Relaxed structures from a DFT study of these cases:
- Ta in place of one Ir atom 0.6 Å below the Si-terminated IrSi(011) surface; axes b < a < c
- Ta in place of one Ir atom 0.8 Å below the Si-terminated IrSi(011) surface; axes b < a < c
- Ta in place of one Ir atom 3.5 Å below the Si-terminated IrSi(011) surface; axes b < a < c

They can include metastable forms, forms that only their symmetry keeps from distorting, and reference structures, such as a clean host or a free molecule. Many lattices were held, and may come from another functional. Learned potentials proposed many of the starting structures, and made any amorphous part.

A slab (31 Ir, 32 Si and 1 Ta atoms), relaxed in rev-vdW-DF2 with the first 20 atoms held:
64
Lattice="9.0045 0 0 -2.1388 8.7468 0 0 0 24.1" pbc="T T F"
Si 1.628 0.965 5.5
Si 7.384 2.563 5.5
Si 5.061 5.339 5.5
Si 1.812 6.936 5.5
Ir 3.87 0.513 6.288
Ir 8.356 0.492 6.288
Ir 2.784 4.865 6.288
Ir 7.303 4.887 6.288
Ir 0.675 2.987 6.55
Ir 5.194 3.008 6.55
Ir -0.377 7.381 6.55
Ir 4.108 7.36 6.55
Si 6.166 0.937 7.338
Si 2.918 2.535 7.338
Si 0.594 5.311 7.338
Si 6.351 6.908 7.338
Si 2.835 0.018 8.418
Si 8.591 1.615 8.418
Si 6.268 4.391 8.418
Si 3.02 5.989 8.418
Ir -0.504 3.941 9.221
Ir 4.002 3.903 9.238
Ir -1.559 8.282 9.222
Ir 2.938 8.296 9.242
Ir 6.418 2.04 9.444
Ir 5.329 6.406 9.442
Ir 1.876 2.038 9.455
Ir 0.833 6.411 9.476
Si 5.261 8.729 10.218
Si 4.121 1.569 10.263
Si 1.809 4.343 10.299
Si -1.449 5.957 10.296
Si 7.54 3.423 11.348
Si 4.264 5.052 11.332
Si 1.884 7.793 11.345
Si 0.837 0.62 11.354
Ir 5.233 2.958 12.044
Ir 4.145 7.386 12.032
Ir 0.751 2.939 12.213
Ir -0.326 7.29 12.223
Ir 7.626 1.089 12.332
Ir 3.112 1.064 12.401
Ir 6.54 5.446 12.448
Ir 2.122 5.413 12.456
Si 5.378 0.685 13.187
Si -0.179 4.971 13.192
Si 6.431 7.773 13.194
Si 3.109 3.361 13.268
Si 3.198 6.869 14.17
Si -0.276 2.299 14.335
Si 5.495 3.911 14.279
Si -0.036 8.429 14.369
Ir 0.962 6.205 15.036
Ir 6.512 1.813 15.097
Ir 2.039 2.053 15.051
Ir 4.332 0.046 15.239
Ir 7.692 4.442 15.186
Ir 5.327 6.23 15.193
Ir 8.885 0.014 15.317
Ta 3.335 4.64 15.575
Si 4.313 2.347 15.946
Si -1.241 6.726 15.893
Si 4.423 8.293 15.928
Si 0.839 3.922 15.955

A slab (31 Ir, 32 Si and 1 Ta atoms), relaxed in rev-vdW-DF2 with the first 20 atoms held:
64
Lattice="9.0045 0 0 -2.1388 8.7468 0 0 0 24.1" pbc="T T F"
Si 1.628 0.965 5.5
Si 7.384 2.563 5.5
Si 5.061 5.339 5.5
Si 1.812 6.936 5.5
Ir 3.87 0.513 6.288
Ir 8.356 0.492 6.288
Ir 2.784 4.865 6.288
Ir 7.303 4.887 6.288
Ir 0.675 2.987 6.55
Ir 5.194 3.008 6.55
Ir -0.377 7.381 6.55
Ir 4.108 7.36 6.55
Si 6.166 0.937 7.338
Si 2.918 2.535 7.338
Si 0.594 5.311 7.338
Si 6.351 6.908 7.338
Si 2.835 0.018 8.418
Si 8.591 1.615 8.418
Si 6.268 4.391 8.418
Si 3.02 5.989 8.418
Ir -0.488 3.931 9.232
Ir 3.983 3.927 9.229
Ir -1.562 8.295 9.212
Ir 2.958 8.294 9.246
Ir 6.387 2.071 9.449
Ir 0.809 6.441 9.447
Ir 5.342 6.395 9.425
Ir 1.902 2.035 9.452
Si 5.275 8.741 10.223
Si 4.127 1.579 10.291
Si 1.801 4.375 10.314
Si -1.442 5.966 10.271
Si 7.514 3.37 11.336
Si 1.889 7.714 11.339
Si 0.869 0.551 11.367
Si 4.275 4.94 11.369
Ir 4.171 7.314 11.957
Ir 0.762 2.917 12.132
Ir 5.297 2.892 12.249
Ir -0.294 7.233 12.29
Ir 3.145 1.007 12.418
Ir 7.695 1.017 12.36
Ir 6.536 5.433 12.387
Ir 2.1 5.402 12.59
Si 5.425 0.548 13.113
Si -0.25 4.872 13.132
Si 3.063 3.28 13.232
Si 6.419 7.704 13.273
Si 3.529 6.754 14.175
Si -0.167 2.394 14.339
Si 5.679 4.073 14.404
Si -0.088 8.415 14.396
Ir 6.511 1.876 14.947
Ir 2.158 1.935 15.123
Ta 1.126 6.259 15.056
Ir 3.344 4.519 15.238
Ir 2.279 8.656 15.181
Ir 8.872 0.168 15.333
Ir 5.602 6.314 15.255
Ir -0.986 4.493 15.352
Si 4.383 2.385 15.855
Si 4.485 8.344 15.949
Si -1.204 6.86 15.964
Si 1.153 3.803 16.117

A slab (31 Ir, 32 Si and 1 Ta atoms), relaxed in rev-vdW-DF2 with the first 20 atoms held:
64
Lattice="9.0045 0 0 -2.1388 8.7468 0 0 0 24.1" pbc="T T F"
Si 1.628 0.965 5.5
Si 7.384 2.563 5.5
Si 5.061 5.339 5.5
Si 1.812 6.936 5.5
Ir 3.87 0.513 6.288
Ir 8.356 0.492 6.288
Ir 2.784 4.865 6.288
Ir 7.303 4.887 6.288
Ir 0.675 2.987 6.55
Ir 5.194 3.008 6.55
Ir -0.377 7.381 6.55
Ir 4.108 7.36 6.55
Si 6.166 0.937 7.338
Si 2.918 2.535 7.338
Si 0.594 5.311 7.338
Si 6.351 6.908 7.338
Si 2.835 0.018 8.418
Si 8.591 1.615 8.418
Si 6.268 4.391 8.418
Si 3.02 5.989 8.418
Ir 2.953 8.308 9.133
Ir -0.478 3.924 9.228
Ir 3.992 3.92 9.223
Ir -1.59 8.283 9.175
Ir 5.308 6.411 9.437
Ir 6.431 2.068 9.462
Ir 0.848 6.423 9.487
Ir 1.936 1.992 9.568
Si 4.221 1.578 10.273
Si 1.799 4.327 10.269
Si -1.44 5.954 10.286
Si 5.193 8.697 10.267
Si 0.698 0.634 11.263
Si 4.317 5.02 11.332
Si 2.067 7.85 11.329
Si 7.564 3.434 11.385
Ir 5.189 2.97 12.246
Ir 4.307 7.264 12.237
Ir -0.287 7.488 12.154
Ir 0.877 2.913 12.286
Ir 2.005 5.557 12.307
Ir 7.65 1.139 12.361
Ir 6.667 5.437 12.431
Ta 3.002 1.129 12.531
Si 5.464 0.572 13.151
Si 6.515 7.773 13.211
Si 3.083 3.664 13.271
Si -0.157 5.022 13.291
Si -0.24 2.339 14.404
Si 5.618 4.016 14.407
Si 3.185 6.644 14.373
Si -0.046 8.222 14.455
Ir 2.103 1.917 14.93
Ir 6.518 1.819 15.061
Ir 5.512 6.321 15.063
Ir 4.32 0.023 15.155
Ir 0.965 6.179 15.207
Ir 8.938 0.06 15.316
Ir 7.836 4.368 15.365
Ir 3.378 4.428 15.453
Si 4.47 8.306 15.834
Si 4.348 2.324 15.86
Si 1.086 3.898 15.955
Si -1.272 6.696 15.99
